Relaxed structures: Fm-3m K2SiF6(111) on R-3 CaPtF6(11-20)

3 cells of K2SiF6(111) on 2 of CaPtF6(11-20), with [10-1] along [1-10-1]; the film is strained by +4.7% and +2.9% in the plane and −2.4% along its normal. The learned potential PET-MAD placed the film on the substrate, for up to three pairs of terminations. DFT then relaxed up to 6 Å on each side of the interface, with the rest of the substrate held and the rest of the film rigid, and the same atoms of each slab alone.

The interface (16 Ca, 168 F, 24 K, 16 Pt and 12 Si atoms), relaxed in r2SCAN+rVV10:
236
Lattice="5.7775 0 0 2.6653 15.1372 0 0 0 51.2" pbc="T T F"
F 3.405 6.731 6.702
F 4.737 14.3 6.702
F 3.165 1.841 7.31
F 4.498 9.41 7.31
F 5.996 7.046 7.467
F 7.329 14.615 7.467
Pt 2.979 0.059 8.13
Pt 4.311 7.628 8.13
Ca 3.573 3.832 8.335
Ca 4.906 11.401 8.335
F 1.263 0.657 8.892
F 2.595 8.226 8.892
F 5.606 3.251 8.959
F 4.121 5.902 9.003
F 6.938 10.819 8.959
F 5.454 13.47 9.003
F 3.931 0.885 9.643
F 5.263 8.454 9.643
F 1.2 5.446 9.782
F 2.533 13.015 9.782
F 2.401 3.14 10.037
F 3.733 10.709 10.037
Ca 5.769 0.011 10.587
Pt 0.673 3.782 10.645
Ca 7.102 7.579 10.587
Pt 2.006 11.351 10.645
F 4.716 4.403 11.258
F 6.049 11.972 11.258
F 5.985 2.096 11.469
F 7.317 9.665 11.469
F 3.25 6.915 11.606
F 4.583 14.484 11.606
F 3.196 1.724 12.323
F 1.544 4.359 12.266
F 4.528 9.292 12.323
F 2.876 11.927 12.266
F 5.927 6.95 12.45
F 7.259 14.519 12.45
Pt 2.889 0 13.159
Ca 3.555 3.784 13.159
Pt 4.221 7.569 13.159
Ca 4.888 11.353 13.159
F 1.184 0.619 13.867
F 2.516 8.187 13.867
F 3.888 5.851 14.014
F 5.221 13.42 14.014
F 5.489 3.125 14.129
F 6.822 10.694 14.129
F 3.843 0.659 14.723
F 5.176 8.228 14.723
F 1 5.501 14.837
F 2.332 13.07 14.837
F 2.371 3.166 14.984
F 3.704 10.734 14.984
Ca 0 0 15.692
Pt 0.666 3.784 15.692
Ca 1.333 7.569 15.692
Pt 1.999 11.353 15.692
F 4.739 4.403 16.401
F 6.071 11.972 16.401
F 6.11 2.067 16.548
F 7.443 9.636 16.548
F 3.267 6.909 16.662
F 4.599 14.478 16.662
F 1.621 4.444 17.256
F 2.954 12.012 17.256
F 3.222 1.717 17.37
F 4.555 9.286 17.37
F 5.927 6.95 17.518
F 7.259 14.519 17.518
Pt 2.889 0 18.226
Ca 3.555 3.784 18.226
Pt 4.221 7.569 18.226
Ca 4.888 11.353 18.226
F 1.184 0.619 18.934
F 2.516 8.187 18.934
F 3.888 5.851 19.082
F 5.221 13.42 19.082
F 5.489 3.125 19.196
F 6.822 10.694 19.196
F 3.843 0.659 19.79
F 5.176 8.228 19.79
F 1 5.501 19.904
F 2.332 13.07 19.904
F 2.371 3.166 20.052
F 3.704 10.734 20.052
Ca 0 0 20.76
Pt 0.666 3.784 20.76
Ca 1.333 7.569 20.76
Pt 1.999 11.353 20.76
F 4.757 4.396 21.505
F 3.343 6.97 21.53
F 6.074 11.943 21.471
F 6.09 2.079 21.61
F 1.702 9.622 21.561
F 4.557 14.504 21.837
F 1.713 4.415 22.265
F 2.966 11.992 22.311
F 4.753 9.116 22.412
F 7.203 14.547 22.598
F 3.084 1.606 22.656
F 5.929 6.89 22.69
Pt 4.132 7.484 23.212
Ca 3.634 3.672 23.345
Ca 4.884 11.238 23.299
Pt 5.514 14.986 23.454
F 2.388 8.158 23.663
F 3.324 5.889 24.064
F 6.804 10.515 24.085
F 5.276 13.228 24.221
F 1.168 0.259 24.33
F 5.229 2.342 24.312
F 5.89 5.032 24.265
F 2.116 3.077 24.812
F 4.967 7.88 24.926
F 3.689 10.359 24.92
F 3.75 0.274 25.124
Ca 1.226 6.926 25.156
F 2.299 12.736 25.392
Pt 6.143 3.562 25.499
Pt 1.991 10.841 25.774
F 4.41 4.033 26.174
F 1.724 8.919 26.217
Ca 8.346 14.926 26.154
F 1.217 4.991 26.543
F 6.08 11.341 26.53
F 0.497 2.036 26.707
F 2.939 11.156 27.389
F 3.711 14.53 28.103
F 7.199 15.045 28.231
K 5.423 12.573 28.667
K 5.516 3.604 28.774
F 2.628 3.534 29
K 2.69 8.171 28.995
F 3.844 5.623 29.14
F 1.438 5.642 29.199
F 5.575 8.189 29.204
F 6.774 10.274 29.208
F 4.351 10.258 29.254
F 8.001 13.084 29.33
F 0.33 1.197 29.538
Si 2.603 14.706 29.458
Si 2.653 4.844 30.058
Si 5.583 9.576 30.164
F 3.849 14.341 30.53
F 7.259 14.9 30.692
K 2.63 1.518 30.978
F 3.873 4.048 30.965
F 1.463 4.067 31.011
F 6.792 8.901 31.15
F 5.582 10.981 31.147
K 2.663 11.207 31.139
F 2.69 6.118 31.169
K 5.549 6.374 31.208
F 4.395 8.885 31.175
K 2.682 4.644 33.486
K 5.496 9.69 33.486
K 8.31 14.736 33.486
F 1.527 1.965 33.565
F 3.944 1.979 33.569
F 5.564 4.952 33.563
F 4.341 7.011 33.565
F 6.758 7.024 33.569
F 2.601 9.998 33.563
F 3.795 12.07 33.569
F 7.155 12.057 33.565
F 5.416 15.044 33.563
Si 2.739 1.284 34.545
Si 5.553 6.33 34.545
Si 2.59 11.376 34.545
F 1.534 0.589 35.523
F 3.952 0.604 35.525
F 2.727 2.663 35.527
F 4.348 5.635 35.523
F 6.766 5.649 35.525
F 5.541 7.708 35.527
F 3.803 10.695 35.525
F 7.163 10.681 35.523
F 2.578 12.754 35.527
K 5.61 2.971 35.604
K 2.647 8.017 35.604
K 5.461 13.063 35.604
K 2.732 1.28 37.939
K 5.546 6.326 37.939
K 2.583 11.372 37.939
F 5.614 1.589 38.016
F 4.391 3.647 38.017
F 1.03 3.66 38.021
F 2.651 6.634 38.016
F 3.844 8.706 38.021
F 7.205 8.693 38.017
F 5.465 11.68 38.016
F 4.242 13.739 38.017
F 6.659 13.752 38.021
Si 5.603 2.966 38.998
Si 2.64 8.012 38.998
Si 5.454 13.057 38.998
F 1.039 2.286 39.978
F 4.398 2.271 39.976
F 5.59 4.344 39.98
F 1.435 7.317 39.976
F 3.853 7.331 39.978
F 2.627 9.39 39.98
F 4.249 12.363 39.976
F 6.667 12.377 39.978
F 5.441 14.436 39.98
K 2.696 4.653 40.056
K 5.51 9.699 40.056
K 8.325 14.745 40.056
K 5.604 2.966 42.401
K 2.641 8.012 42.401
K 5.455 13.058 42.401
F 1.077 0.309 42.528
F 4.458 0.297 42.526
F 2.704 3.272 42.526
F 1.494 5.343 42.526
F 3.891 5.355 42.528
F 5.519 8.317 42.526
F 4.309 10.389 42.526
F 6.705 10.4 42.528
F 2.555 13.363 42.526
Si 2.696 4.656 43.521
Si 5.511 9.701 43.521
Si 8.325 14.747 43.521
F 5.651 1.008 44.471
K 2.757 1.297 44.45
F 1.489 3.95 44.467
F 3.911 3.961 44.469
F 2.688 6.054 44.471
K 5.571 6.342 44.45
F 4.303 8.996 44.467
F 6.725 9.007 44.469
F 5.502 11.1 44.471
K 2.608 11.388 44.45
F 7.117 14.042 44.467
F 3.762 14.053 44.469

The strained slab of Fm-3m K2SiF6(111) alone (72 F, 24 K and 12 Si atoms), relaxed in r2SCAN+rVV10:
108
Lattice="5.7775 0 0 2.6653 15.1372 0 0 0 28.8" pbc="T T F"
F 1.058 0.297 6.715
F 4.411 0.3 6.718
K 5.568 2.959 6.743
F 2.665 3.243 6.721
F 1.445 5.34 6.719
F 3.869 5.346 6.714
K 2.604 8.005 6.742
F 5.475 8.289 6.72
F 4.262 10.39 6.717
F 6.686 10.388 6.714
K 5.417 13.051 6.741
F 2.511 13.335 6.719
Si 2.663 4.646 7.663
Si 5.476 9.692 7.662
Si 8.29 14.737 7.662
F 5.627 0.988 8.659
F 1.468 3.953 8.666
F 3.868 3.958 8.661
F 2.66 6.035 8.658
F 4.279 9.003 8.664
F 6.679 9.001 8.661
F 5.477 11.08 8.657
F 3.714 14.044 8.66
F 7.093 14.047 8.663
K 2.724 1.288 8.762
K 5.538 6.335 8.761
K 2.574 11.38 8.761
K 2.672 4.65 11.114
K 5.487 9.696 11.114
K 8.301 14.742 11.114
F 1.517 1.971 11.192
F 3.934 1.985 11.196
F 5.555 4.959 11.191
F 4.332 7.017 11.192
F 6.748 7.03 11.196
F 2.592 10.004 11.191
F 3.785 12.076 11.196
F 7.146 12.063 11.192
F 5.406 15.05 11.191
Si 2.729 1.29 12.173
Si 5.544 6.336 12.173
Si 2.58 11.382 12.173
F 1.525 0.595 13.151
F 3.943 0.61 13.153
F 2.717 2.669 13.155
K 5.6 2.977 13.231
F 4.339 5.641 13.151
F 6.757 5.655 13.153
F 5.531 7.714 13.155
K 2.637 8.023 13.231
F 3.794 10.701 13.153
F 7.153 10.687 13.151
F 2.568 12.76 13.155
K 5.451 13.069 13.231
K 2.722 1.286 15.566
F 5.605 1.595 15.644
F 1.021 3.667 15.649
F 4.381 3.653 15.645
K 5.536 6.332 15.566
F 2.642 6.641 15.644
F 3.835 8.712 15.649
F 7.196 8.699 15.645
K 2.573 11.378 15.566
F 5.456 11.686 15.644
F 4.232 13.745 15.645
F 6.649 13.758 15.649
Si 5.593 2.972 16.625
Si 2.63 8.018 16.625
Si 5.444 13.063 16.625
F 1.029 2.292 17.605
F 4.389 2.277 17.604
F 5.581 4.351 17.607
F 1.425 7.323 17.604
F 3.844 7.337 17.605
F 2.618 9.396 17.607
F 4.24 12.369 17.604
F 6.658 12.383 17.605
F 5.432 14.442 17.607
K 2.687 4.659 17.684
K 5.501 9.705 17.684
K 8.315 14.751 17.684
K 5.595 2.972 20.029
K 2.632 8.018 20.029
K 5.446 13.064 20.029
F 1.067 0.315 20.155
F 4.448 0.303 20.153
F 2.695 3.278 20.153
F 1.485 5.349 20.153
F 3.882 5.361 20.155
F 5.509 8.323 20.153
F 4.299 10.395 20.153
F 6.696 10.406 20.155
F 2.546 13.369 20.153
Si 2.687 4.662 21.148
Si 5.501 9.708 21.148
Si 8.316 14.753 21.148
F 5.642 1.014 22.098
K 2.747 1.303 22.078
F 1.479 3.957 22.094
F 3.901 3.967 22.096
F 2.679 6.06 22.098
K 5.561 6.349 22.078
F 4.293 9.002 22.094
F 6.716 9.013 22.096
F 5.493 11.106 22.098
K 2.598 11.394 22.078
F 7.108 14.048 22.094
F 3.752 14.059 22.096
